Relaxed structures: amorphous As48Sb14Se38

A learned potential made each cell by melting and quenching, and DFT then relaxed it at 0 K.

A cell of the glass, with its volume free (As48Sb14Se38), relaxed in r2SCAN+rVV10:
100
Lattice="14.1789 0 0 0 14.1789 0 0 0 14.1789" pbc="T T T"
As 10.678 7.289 0.151
Se 4.964 14.1 0.356
Se 0.183 0.661 0.54
Se 2.578 3.186 0.522
As 6.825 5.481 0.525
Se 7.891 10.217 0.695
As 12.511 13.397 0.923
Se 6.415 3.155 1.183
Se 0.882 10.874 1.393
Se 9.289 13.658 1.636
Se 5.102 6.763 1.742
Sb 13.395 7.756 1.808
Sb 13.693 3.798 1.977
As 3.154 13.772 1.991
Se 11.306 2.644 2.216
Se 1.742 7.181 2.51
Sb 8.244 8.429 2.572
As 13.247 11.757 2.655
As 11.28 0.31 2.774
Sb 3.327 3.678 2.983
Se 12.405 5.732 3.122
Se 4.42 12.055 3.137
Sb 8.492 4.442 3.411
Se 10.608 9.129 3.366
Sb 2.11 9.55 3.538
Sb 6.404 13.804 3.453
As 4.131 1.162 3.657
As 0.427 13.365 4.009
Se 0.979 3.195 4.092
Se 7.126 9.879 4.425
Se 8.82 2.19 4.676
As 6.147 4.209 4.716
Se 14.053 9.758 4.934
Se 9.789 12.503 4.891
As 12.928 0.535 5.226
Se 9.498 6.031 5.175
As 3.538 6.517 5.349
Sb 9.458 9.979 5.577
Se 5.885 6.338 5.734
As 1.12 11.689 5.733
As 2.99 0.663 5.779
Se 6.734 13.559 5.983
Se 3.335 8.681 6.117
As 11.603 12.955 6.368
As 7.405 3.016 6.466
As 0.118 6.52 6.589
Se 12.363 3.55 6.792
As 4.521 13.138 6.85
As 4.071 2.483 7.069
As 9.054 4.769 7.179
As 0.06 0.578 7.348
As 2.291 5.685 7.44
As 11.043 7.041 7.836
Se 10.48 0.342 7.853
As 0.423 8.6 7.909
As 14.148 12.283 7.881
Se 12.246 9.147 8.12
As 2.037 3.324 8.177
As 12.897 5.37 8.314
As 12.326 1.766 8.484
Se 7.727 6.334 8.47
As 4.666 0.595 8.756
As 7.112 0.924 8.787
Se 2.229 12.163 8.78
Se 8.218 9.858 8.975
As 5.921 9.427 9.282
As 7.737 12.595 9.446
As 2.917 6.91 9.537
As 5.394 11.871 9.842
As 9.603 6.859 9.896
Se 6.531 2.943 10.078
As 0.531 7.396 10.083
As 10.268 4.495 10.151
Sb 3.12 4.291 10.449
As 9.441 1.343 10.976
As 0.182 1.866 11.078
Sb 12.512 10.399 11.264
Se 0.736 9.419 11.449
Sb 1.94 12.446 11.354
Se 13.56 12.826 11.399
As 8.39 3.54 11.486
Se 0.83 4.122 11.647
Se 2.286 0.866 11.67
As 6.216 9.05 11.763
As 8.293 12.25 11.85
As 11.559 4.633 12.253
As 5.955 11.478 12.271
As 12.193 7.054 12.396
As 7.707 0.382 12.47
Se 3.895 8.876 12.479
Se 5.657 5.477 12.59
As 11.11 0.438 12.663
Sb 9.39 9.285 12.988
As 12.996 2.053 13.248
Sb 4.752 2.342 13.507
Sb 3.588 6.629 13.781
Se 14.127 6.588 13.768
Se 11.72 10.241 13.792
Se 9.895 5.009 13.989
As 9.318 1.224 14.164

A cell of the glass, with its volume free (As48Sb14Se38), relaxed in r2SCAN+rVV10:
100
Lattice="14.182 0 0 0 14.182 0 0 0 14.182" pbc="T T T"
As 13.939 13.229 0.322
Sb 13.88 6.678 0.449
As 0.314 1.495 0.516
Se 10.843 10.584 0.615
Sb 4.154 3.103 0.713
Se 6.584 2.058 0.951
Se 8.556 13.46 1.019
As 5.504 5.404 1.364
Sb 4.229 8.945 1.391
Sb 8.352 10.929 1.402
As 1.645 9.926 1.473
Se 4.467 13 1.725
Se 13.254 4.554 1.819
Se 8.475 7.332 1.904
As 12.411 13.573 2.216
Se 3.619 6.601 2.301
Se 1.792 1.076 2.364
Se 0.531 8.061 2.507
As 13.655 1.466 2.839
Sb 10.725 8.212 2.861
As 10.707 2.6 3.17
As 11.527 5.002 3.399
As 5.932 12.043 3.358
As 8.372 3.274 3.53
As 13.329 11.702 3.504
Sb 7.494 0.696 3.719
Se 9.817 10.655 3.692
Se 4.747 9.923 3.791
Se 1.464 12.187 3.94
Se 9.616 13.807 4.831
Se 6.141 6.212 4.92
As 0.742 4.33 5.129
As 11.128 1.385 5.339
Se 10.202 7.631 5.386
Sb 8.24 9.313 5.445
As 4.759 12.988 5.424
Se 12.771 5.365 5.482
As 9.163 4.351 5.585
As 12.389 11.996 5.812
Se 5.999 0.776 5.979
Se 2.614 7.332 6.012
As 13.276 9.688 6.02
Se 2.364 1.354 6.243
Sb 1.502 10.943 6.185
As 0.171 2.28 6.41
Sb 3.945 3.444 6.422
As 4.922 7.828 6.361
As 7.004 4.804 6.665
Se 5.809 11.312 6.859
Se 9.878 2.571 7.015
As 1.96 5.239 7.101
Se 0.012 12.917 7.15
Se 9.325 10.344 7.548
As 7.759 6.787 7.912
Sb 7.852 12.464 8.006
As 13.807 6.668 8.628
Se 5.39 6.962 8.592
Sb 13.279 9.961 8.686
Se 0.452 2.909 8.761
Se 4.374 3.336 9.022
Se 11.743 7.85 9.013
As 6.722 2.817 9.081
As 12.796 4.422 9.209
As 12.001 13.968 9.23
As 3.63 10.513 9.403
As 11.371 11.608 9.648
Se 8.989 5.73 9.663
Se 9.875 0.235 10.314
Se 6.501 0.795 10.408
Se 1.722 11.625 10.387
Sb 3.891 0.481 10.455
As 10.444 2.554 10.58
As 7.352 11.678 10.58
Se 0.683 7.483 10.676
As 4.987 12.155 10.667
As 6.934 9.214 10.796
As 7.257 4.53 10.871
As 2.506 5.936 10.855
As 13.489 0.356 11.179
As 4.456 9.053 11.24
As 13.171 4.518 11.666
As 12.587 11.046 11.758
As 1.395 3.951 11.925
As 12.273 2.261 12.257
As 8.654 2.959 12.293
Se 4.729 3.719 12.427
As 10.42 10.001 12.509
Se 11.005 7.663 12.67
As 4.504 11.003 12.791
As 2.119 11.743 12.774
As 12.11 13.255 12.815
Se 3.401 0.595 12.956
As 5.302 5.98 13.106
As 3.012 6.874 13.119
Se 7.326 9.279 13.17
Se 0.983 9.64 13.344
Sb 8.702 6.758 13.477
Se 9.944 4.324 13.772
Sb 6.127 13.934 14.048
As 1.794 4.984 14.171

A cell of the glass, with its volume free (As48Sb14Se38), relaxed in r2SCAN+rVV10:
100
Lattice="14.1754 0 0 0 14.1754 0 0 0 14.1754" pbc="T T T"
Se 1.552 11.276 0
Sb 1.546 7.618 0.06
Se 3.918 2.429 0.335
Se 10.545 3.031 0.671
As 10.178 9.644 0.803
As 10.985 11.967 0.766
As 12.942 2.775 1.002
Se 1.257 5.194 1.073
As 1.404 0.273 1.322
As 7.495 3.855 1.281
Sb 4.855 4.566 1.426
As 13.074 5.211 1.539
Se 4.981 9.493 1.497
As 6.767 11.076 1.709
Se 7.202 1.543 1.765
Sb 9.729 1.228 2.337
Sb 0.791 10.728 2.393
Se 1.689 8.308 2.547
Se 13.651 13.625 2.545
As 9.812 6.184 2.657
As 3.405 13.747 2.678
As 1.425 2.347 2.756
As 8.772 10.001 2.806
As 13.232 1.826 3.328
Se 8.124 7.754 3.385
As 8.12 4.597 3.603
As 5.757 11.949 3.822
Se 2.645 11.803 3.883
As 12.954 4.647 3.972
Sb 4.249 6.794 4.344
Se 7.883 13.049 4.277
Se 9.565 2.82 4.386
As 2.658 1.087 4.537
Se 12.5 8.029 4.571
Se 4.309 2.901 4.679
As 2.614 4.666 4.777
As 11.063 6.067 4.811
As 0.208 6.464 4.792
Se 11.365 12.244 4.948
Se 6.29 9.862 5.091
As 10.207 10.289 5.749
Se 2.769 8.37 5.8
Sb 6.833 0.877 5.905
Sb 13.807 12.275 5.989
As 0.441 2.269 6.403
Se 5.882 6.577 6.385
Se 4.991 13.519 6.54
Sb 7.897 11.525 6.612
Se 12.903 3.834 7.239
As 0.044 5.85 7.222
Sb 4.907 8.847 7.233
Se 9.091 14.161 7.244
As 2.478 5.069 7.252
Se 8.356 3.875 7.353
Se 13.793 0.314 7.502
Se 2.237 11.102 7.607
Se 2.209 2.815 7.972
Sb 14.144 9.15 8.124
Se 8.039 8.888 8.239
As 10.603 10.202 8.239
Se 12.877 11.453 8.351
Se 11.679 8.098 8.487
Sb 6.329 2.739 8.627
Sb 10.131 2.804 8.933
Sb 2.689 13.171 9.032
As 8.339 13.778 9.518
As 5.39 5.109 9.657
As 7.682 5.962 9.82
Se 2.379 7.163 10.03
Se 4.633 11.772 10.15
As 10.72 13.639 10.272
As 10.71 5.015 10.367
As 8.108 1.889 10.474
As 0.08 3.899 10.516
As 7.304 8.313 10.49
As 0.922 9.021 10.637
As 13.864 0.534 10.976
Se 4.412 1.166 10.99
As 10.818 11.338 11.144
Se 1.084 12.777 11.103
As 13.376 7.396 11.448
As 5.769 13.366 11.529
As 1.162 5.841 11.698
As 4.274 4.431 11.772
As 8.69 4.742 11.765
As 9.489 8.312 11.757
Se 1.134 2.267 11.927
Se 12.233 3.857 11.862
As 8.589 11.668 12.099
As 10.41 0.654 12.414
As 5.538 2.497 12.657
As 12.449 11.721 12.991
As 12.698 14.166 13.127
Se 9.119 6.515 13.308
Se 5.015 6.051 13.403
As 8.269 9.663 13.422
Sb 3.985 10.561 13.472
Se 13.209 8.062 13.762
Se 4.842 12.983 13.761
As 9.121 13.223 13.881

A cell of the glass, with its volume free (As48Sb14Se38), relaxed in r2SCAN+rVV10:
100
Lattice="14.1984 0 0 0 14.1984 0 0 0 14.1984" pbc="T T T"
As 5.392 5.116 0.136
As 7.218 8.612 0.348
As 10.678 1.709 0.382
Se 2.585 2.568 0.404
As 11.245 4.166 0.574
Se 2.893 13.055 0.586
As 8.508 13.455 0.552
Se 6.237 12.622 0.655
As 3.001 4.912 0.787
Se 0.087 6.256 0.807
As 8.248 1.689 1.024
As 8.893 4.781 1.11
As 5.165 7.44 1.142
As 4.739 0.289 1.186
As 12.315 7.335 1.76
As 8.466 7.124 1.906
As 1.407 7.933 1.979
As 13.577 9.433 2.292
As 6.027 4.2 2.39
Se 9.399 12.556 2.606
Se 0.175 0.84 2.716
Sb 1.467 12.743 2.746
As 11.177 1.357 2.853
As 11.702 3.819 3.026
As 6.386 6.548 3.149
As 3.75 4.935 3.195
Se 6.069 9.953 3.269
Se 9.807 8.346 3.382
As 8.798 1.756 3.458
As 9.284 4.227 3.512
Sb 7.12 12.221 3.902
As 2.99 2.759 4.04
As 1.14 6.558 3.987
As 12.826 6.689 4.132
Se 3.332 13.53 4.327
Se 2.804 9.832 4.517
As 0.659 3.404 4.741
As 12.985 9.121 4.697
As 0.217 0.989 5.132
Se 6.176 2.036 5.243
Sb 7.555 8.727 5.176
As 1.11 8.529 5.447
As 11.576 12.73 5.624
As 11.989 1.035 5.657
Se 8.559 11.027 5.756
As 10.987 6.651 6.237
As 3.961 6.884 6.201
As 4.084 2.616 6.277
Se 13.817 12.036 6.275
Sb 2.701 12.02 6.355
Se 11.061 4.296 6.455
Se 6.947 4.909 6.829
Se 5.248 11.991 6.798
Se 1.139 4.219 6.966
Sb 7.435 0.613 7.13
Se 5.447 8.475 7.243
As 4.643 4.794 7.494
As 1.924 7.473 7.581
Se 9.143 8.065 7.636
Se 10.815 12.483 7.825
Se 12.741 7.087 7.861
Se 12.63 1.34 7.992
Sb 13.054 4.429 8.307
Se 1.984 13.827 8.413
As 8.949 2.408 8.559
As 2.708 9.551 8.649
Sb 7.123 6.783 8.651
Sb 13.394 13.065 8.661
Se 5.629 0.905 8.923
Se 7.6 11.895 9.26
Sb 5.043 12.582 9.307
Sb 2.787 1.97 9.629
Se 9.636 5.6 9.772
As 0.613 9.767 10.044
As 10.098 0.804 10.116
As 0.505 6.024 10.416
As 7.529 2.889 10.569
Sb 11.067 7.646 10.607
As 3.7 8.328 10.605
Se 0.455 2.426 10.739
Se 7.379 8.948 10.938
Se 11.254 2.671 11.155
Se 3.622 4.392 11.209
Se 10.539 11.511 11.283
As 1.737 11.482 11.417
Se 3.512 0.352 11.608
As 1.427 7.995 11.583
Se 8.178 0.861 11.697
As 9.421 4.131 11.677
Sb 7.991 11.392 11.739
Se 12.705 5.992 11.757
Se 3.86 10.321 11.937
As 1.399 4.3 11.994
As 7.823 7.249 12.581
Se 10.129 7.67 13.11
Se 13.111 9.312 13.083
Sb 4.71 1.969 13.211
As 0.649 10.952 13.605
Sb 11.328 11.115 13.721
Se 13.308 12.832 13.655

A cell of the glass, with its volume free (As48Sb14Se38), relaxed in r2SCAN+rVV10:
100
Lattice="14.141 0 0 0 14.141 0 0 0 14.141" pbc="T T T"
As 0.166 3.55 0.126
As 0.908 6.916 0.055
Se 8.69 6.785 0.327
Se 2.055 0.383 0.373
Se 9.824 10.17 0.432
Se 12.414 0.068 0.723
Se 3.119 6.878 1.096
As 12.075 3.603 1.185
As 6.799 11.891 1.304
Se 4.571 3.182 1.475
As 8.353 8.711 1.764
As 5.292 9.943 1.877
As 4.916 13.433 1.915
Se 12.362 5.847 2.044
Sb 12.382 9.36 2.031
Sb 14.038 12.605 2.018
As 3.337 11.516 2.243
Sb 2.893 1.456 2.66
Se 7.205 1.588 2.704
Se 0.788 9.322 2.947
As 9.03 0.025 2.984
Se 1.556 3.702 3.037
Sb 9.939 5.681 3.065
As 12.634 2.2 3.198
Se 6.656 5.64 3.234
Se 11.89 11.625 3.213
As 4.364 4.693 3.318
As 7.724 12.143 3.618
Se 9.684 8.21 3.779
As 10.351 2.793 3.971
Se 1.013 13.728 4.177
As 5.654 13.414 4.295
As 5.576 9.857 4.355
As 13.737 3.949 4.476
As 0.853 7.502 4.532
Se 4.115 7.906 4.526
As 7.305 2.949 4.739
As 3.896 11.614 4.701
As 4.877 3.008 5.161
As 9.888 0.693 5.258
Se 10.619 4.703 5.431
Sb 6.246 6.835 5.565
As 13.495 0.299 5.823
As 12.902 7.709 5.891
As 1.863 9.126 6.174
Se 7.874 1.269 6.394
Se 14.115 2.54 6.383
Sb 10.036 10.783 6.713
Se 5.167 4.745 6.785
As 2.852 0.534 6.88
As 2.001 5.478 6.918
Se 13.723 9.688 6.973
Se 7.584 11.484 7.208
Se 13.724 5.986 7.382
As 4.279 12.715 7.669
As 0.794 13.572 7.715
Se 11.143 12.788 7.934
As 2.267 7.613 8.134
Se 4.67 8.021 8.183
Se 10.492 9.058 8.632
Sb 3.709 2.227 8.803
Se 11.426 3.71 8.828
Se 1.888 4.156 8.937
As 2.798 11.252 8.9
Sb 8.062 13.186 9.148
As 12.936 11.76 9.191
Se 7.615 7.096 9.39
As 0.125 1.079 9.491
Se 5.512 13.759 9.53
As 8.015 3.417 9.861
As 11.056 5.795 9.926
Sb 5.262 6.11 9.869
As 10.095 2.108 9.986
As 11.442 10.2 10.527
As 13.133 8.359 10.609
Se 2.303 1.064 10.734
Sb 5.622 10.655 10.74
Se 12.957 13.62 10.78
As 8.767 5.584 10.854
Se 8.05 11.532 11.168
Sb 2.132 12.361 11.196
Se 1.122 9.436 11.257
As 6.8 2.948 11.941
As 13.863 4.133 11.879
As 1.394 5.997 11.894
As 4.363 7.614 11.953
As 11.715 5.226 12.24
Se 9.637 14.001 12.244
As 10.728 2.04 12.378
Se 3.087 4.392 12.521
Sb 9.726 8.391 12.616
Se 6.271 8.883 12.587
Se 4.24 11.878 12.613
As 12.335 7.544 12.852
Sb 7.312 0.601 13.132
As 14.123 1.172 13.545
As 4.606 5.856 13.645
As 1.337 9.347 13.692
Sb 8.682 3.079 13.809
Se 13.32 10.456 13.938

A cell of the glass, with its volume free (As48Sb14Se38), relaxed in r2SCAN+rVV10:
100
Lattice="14.2429 0 0 0 14.2429 0 0 0 14.2429" pbc="T T T"
As 5.128 13.858 0.13
As 4.608 5.018 0.389
As 6.507 3.35 0.454
As 5.71 11.461 0.499
Sb 13.015 6.649 1.021
Sb 10.31 4.119 1.066
As 0.327 10.162 1.156
Se 6.977 7.766 1.281
Se 10.447 1.071 1.356
Se 7.907 11.749 1.456
Se 10.512 6.74 1.64
Sb 13.113 12.378 1.633
As 3.167 7.995 1.835
Se 1.237 14.029 2.029
Se 11.176 10.398 2.118
Sb 13.546 2.201 2.233
As 5.167 6.506 2.27
Se 5.267 0.566 2.379
Se 1.434 3.801 2.368
Se 7.808 3.84 2.517
As 4.434 11.555 2.66
Sb 8.757 1.314 3.211
Se 11.689 3.942 3.474
Sb 7.499 9.093 3.458
As 6.159 12.966 3.679
Se 4.922 9.53 3.865
Sb 1.023 9.906 3.872
As 13.614 11.978 4.22
As 1.049 13.902 4.377
Se 9.812 12.821 4.612
As 1.269 3.976 4.733
Se 13.505 8.336 4.666
Sb 11.293 10.495 4.654
Se 13.634 1.357 4.776
Se 4.97 2.813 4.798
As 9.331 6.083 4.857
As 10.493 2.434 4.979
Se 2.766 5.891 5.015
Se 7.221 7.2 5.229
As 2.809 2.191 5.548
As 8.576 3.848 5.688
Se 5.095 12.984 5.873
As 6.817 11.316 6.317
As 5.778 4.441 6.382
Se 10.668 7.025 6.687
As 8.549 13.078 6.652
As 13.879 5.527 6.967
As 3.655 5.433 7.203
Sb 1.522 8.524 7.34
As 11.52 4.959 7.569
Sb 4.86 8.569 7.635
Se 0.293 10.837 7.585
As 2.787 3.233 7.796
As 9.216 9.695 8.013
Se 2.265 13.81 7.959
Se 0.435 3.491 8.074
As 8.731 3.931 8.15
As 9.658 1.619 8.236
Se 6.417 3.114 8.294
Se 9.91 11.979 8.307
As 5.805 10.929 8.558
As 11.949 2.256 8.689
Se 14.085 7.133 8.736
Se 12.81 0.056 8.812
Se 6.723 7.185 8.836
As 1.96 11.758 9.101
Se 3.064 8.523 9.491
As 11.006 8.948 9.512
As 7.409 9.397 9.693
As 3.493 0.675 9.843
As 11.844 5.571 9.97
As 9.787 6.914 10.32
Se 9.154 0.789 10.448
As 1.313 1.439 10.79
Sb 4.682 4.932 10.755
As 12.018 3.239 10.946
As 0.233 12.172 10.886
Sb 11.85 13.267 11.031
Se 2.112 5.103 11.241
Se 8.227 4.126 11.328
Se 3.604 13.074 11.421
As 10.517 10.021 11.724
Se 8.35 11.045 11.907
As 9.875 2.499 12.008
Se 4.83 2.631 12.048
As 0.823 10.064 12.045
As 1.356 13.785 12.369
Sb 2.31 2.996 12.748
As 12.709 7.6 12.733
As 10.21 7.725 12.679
Se 12.796 0.531 12.808
As 5.688 6.359 12.842
Se 7.127 0.178 13.153
As 12.985 9.944 13.415
As 7.773 5.124 13.469
Sb 9.125 12.857 13.71
As 3.632 8.933 13.867
Se 2.131 7.071 14.036
As 2.154 10.963 13.972
Se 12.878 4.264 14.189
